Relaxed structures: In0.875Ga0.125As/In0.25Al0.75As0.75Sb0.25 on In0.375Al0.625As(001)

Each layer is strained to the substrate's lattice, and an alloy is one quasirandom cell.

Bulk In0.25Al0.75As0.75Sb0.25, strained in its (001) plane (12 Al, 12 As, 4 In and 4 Sb atoms), relaxed in r2SCAN+rVV10:
32
Lattice="8.235 0 0 0 8.235 0 0 0 11.8969" pbc="T T T"
Al 4.211 0.035 0.67
Al 8.134 0.04 0.71
Al 4.139 4.088 0.764
Al 8.212 4.092 0.794
Sb 2.091 0.01 2.186
As 6.134 0.013 2.183
As 2.076 4.108 2.158
As 6.157 4.103 2.167
Al 6.077 2.084 3.562
Al 6.082 6.146 3.564
Al 2.165 2.172 3.663
Al 2.159 6.063 3.67
Sb 8.207 2.01 5.076
As 4.155 2.194 5.079
As 4.156 6.033 5.113
Sb 8.203 6.217 5.129
In 4.188 0.016 6.544
Al 8.114 0.028 6.745
Al 4.145 4.084 6.665
In 0.001 4.083 6.854
Sb 2.007 0.082 8.229
As 6.201 0.104 8.238
As 2.213 4.015 8.238
As 6.038 4.018 8.228
Al 6.156 2.086 9.717
In 6.161 6.16 9.704
Al 2.086 2.149 9.822
In 2.079 6.088 9.821
As 4.156 2.085 11.184
As 8.203 2.109 11.173
As 8.196 6.148 11.347
As 4.162 6.157 11.355

A superlattice of the two layers (20 Al, 41 As, 3 Ga, 25 In and 7 Sb atoms), relaxed in r2SCAN:
96
Lattice="8.235 0 0 0 8.235 0 0 0 36.6077" pbc="T T T"
Ga 4.143 4.122 0.647
In 4.109 8.23 0.604
In 0.017 8.232 0.808
In 8.212 4.125 0.854
As 2.207 4.111 2.208
As 6.024 4.12 2.241
As 2.121 0.011 2.308
As 6.122 0 2.276
In 2.106 6.152 3.846
In 2.109 2.087 3.889
In 6.131 2.067 3.856
In 6.13 6.171 3.851
As 8.216 2.067 5.435
As 8.233 6.168 5.398
As 4.141 2.058 5.524
As 4.119 6.178 5.484
In 8.206 4.137 7.032
In 8.207 8.215 7.04
In 4.146 4.139 7.081
In 4.14 8.215 7.085
As 2.055 0.003 8.621
As 2.047 4.117 8.598
As 6.187 4.214 8.703
As 6.173 8.136 8.725
In 2.08 2.073 10.197
In 6.159 2.072 10.204
In 2.076 6.165 10.194
Ga 6.162 6.159 10.204
As 8.142 6.182 11.647
As 0.006 2.048 11.745
As 4.209 6.09 11.736
As 4.116 2.148 11.835
Ga 4.128 4.14 13.269
In 8.233 4.142 13.266
In 4.139 8.212 13.297
In 8.21 8.206 13.291
As 6.088 4.121 14.747
As 2.152 4.145 14.759
As 2.051 8.215 14.859
As 6.18 8.232 14.908
In 2.063 2.084 16.398
In 6.168 2.116 16.412
In 6.169 6.119 16.414
In 2.063 6.156 16.44
As 4.119 2.088 18.022
As 8.227 2.089 18.038
As 4.13 6.146 18.027
As 8.218 6.146 18.046
Al 4.207 8.23 19.311
Al 4.107 4.121 19.416
Al 8.133 8.232 19.382
Al 0 4.12 19.45
As 2.074 4.129 20.841
As 6.151 4.124 20.799
Sb 2.098 8.22 20.85
As 6.123 8.223 20.838
Al 6.074 2.088 22.191
Al 6.077 6.139 22.236
Al 2.169 2.165 22.31
Al 2.161 6.065 22.364
Sb 8.202 2.009 23.717
As 4.16 2.194 23.73
As 4.16 6.03 23.795
Sb 8.196 6.215 23.803
In 4.187 0.021 25.212
Al 4.146 4.076 25.336
Al 8.109 0.036 25.403
In 0 4.071 25.517
Sb 1.998 0.086 26.896
As 6.204 0.106 26.904
As 2.21 4.014 26.908
As 6.042 4.014 26.901
Al 6.161 2.081 28.388
In 6.167 6.163 28.376
Al 2.083 2.149 28.495
In 2.076 6.091 28.495
As 4.159 2.079 29.846
As 8.201 2.108 29.854
As 8.195 6.148 30.037
As 4.165 6.163 30.027
Al 4.21 0.042 31.246
Al 8.136 0.045 31.297
Al 4.152 4.082 31.318
Al 8.204 4.087 31.382
As 2.099 4.095 32.704
Sb 2.097 0.024 32.774
As 6.128 0.025 32.766
As 6.14 4.095 32.762
Al 6.065 6.16 34.141
Al 6.062 2.077 34.181
Al 2.183 6.043 34.209
Al 2.185 2.194 34.254
Sb 8.226 6.155 35.626
Sb 8.223 2.083 35.651
As 4.142 2.174 35.725
As 4.14 6.064 35.695
